Relaxed crystal structures

InSnTe2 (I41/amd), relaxed in r2SCAN:
{"group": "I4_1/amd", "origin": 1, "cell": {"a": 6.285, "c": 12.638}, "sites": [["In", "4a", 0, 0, 0], ["Sn", "4b", 0, 0, 0.5], ["Te", "8e", 0, 0, 0.2487]]}

Ti3Mo3Sn2 (R32), relaxed in r2SCAN:
{"group": "R32", "cell": {"a": 7.288, "c": 8.847}, "sites": [["Sn", "6c", 0, 0, 0.2447], ["Ti", "9d", 0.7369, 0, 0], ["Mo", "9e", 0.2468, 0, 0.5]]}

HfNb4MoSn2 (P-4m2), relaxed in r2SCAN:
{"group": "P-4m2", "cell": {"a": 5.296, "c": 5.33}, "sites": [["Hf", "1a", 0, 0, 0], ["Mo", "1d", 0, 0, 0.5], ["Sn", "2g", 0, 0.5, 0.7487], ["Nb", "4k", 0.2496, 0.5, 0.2552]]}
